Relaxed crystal structures

Mg2CdZnS4 (I-42m), relaxed in r2SCAN+rVV10:
{"group": "I-42m", "cell": {"a": 5.651, "c": 11.143}, "sites": [["Mg", "4d", 0, 0.5, 0.25], ["Cd", "2a", 0, 0, 0], ["Zn", "2b", 0, 0, 0.5], ["S", "8i", 0.2349, 0.2349, 0.3748]]}

Mg2CdSeS2 (Cmc21), relaxed in r2SCAN+rVV10:
{"group": "Cmc2_1", "cell": {"a": 12.379, "b": 7.112, "c": 6.644}, "sites": [["Mg", "8b", 0.1739, 0.1601, 0], ["Cd", "4a", 0, 0.3201, 0.4829], ["Se", "4a", 0, 0.3205, 0.8823], ["S", "8b", 0.1735, 0.1604, 0.3684]]}

Mg3CdS4 (Pm-3m), relaxed in r2SCAN+rVV10:
{"group": "Pm-3m", "cell": {"a": 5.268}, "sites": [["Mg", "3c", 0, 0.5, 0.5], ["Cd", "1a", 0, 0, 0], ["S", "1b", 0.5, 0.5, 0.5], ["S", "3d", 0.5, 0, 0]]}

Mg3CdS4 (R-3m), relaxed in r2SCAN+rVV10:
{"group": "R-3m", "cell": {"a": 3.714, "c": 36.464}, "sites": [["Cd", "3a", 0, 0, 0], ["Mg", "3b", 0, 0, 0.5], ["Mg", "6c", 0, 0, 0.2483], ["S", "6c", 0, 0, 0.378], ["S", "6c", 0, 0, 0.1258]]}

Mg2CdSe3 (Cmc21), relaxed in r2SCAN+rVV10:
{"group": "Cmc2_1", "cell": {"a": 12.714, "b": 7.344, "c": 6.886}, "sites": [["Mg", "8b", 0.1679, 0.1659, 0], ["Cd", "4a", 0, 0.3302, 0.5], ["Se", "4a", 0, 0.3258, 0.8855], ["Se", "8b", 0.1709, 0.162, 0.3728]]}

Mg2CdS3 (Cmc21), relaxed in r2SCAN+rVV10:
{"group": "Cmc2_1", "cell": {"a": 12.159, "b": 7.021, "c": 6.55}, "sites": [["Mg", "8b", 0.1681, 0.1658, 0], ["Cd", "4a", 0, 0.3295, 0.4993], ["S", "4a", 0, 0.3241, 0.8884], ["S", "8b", 0.1719, 0.1609, 0.3733]]}
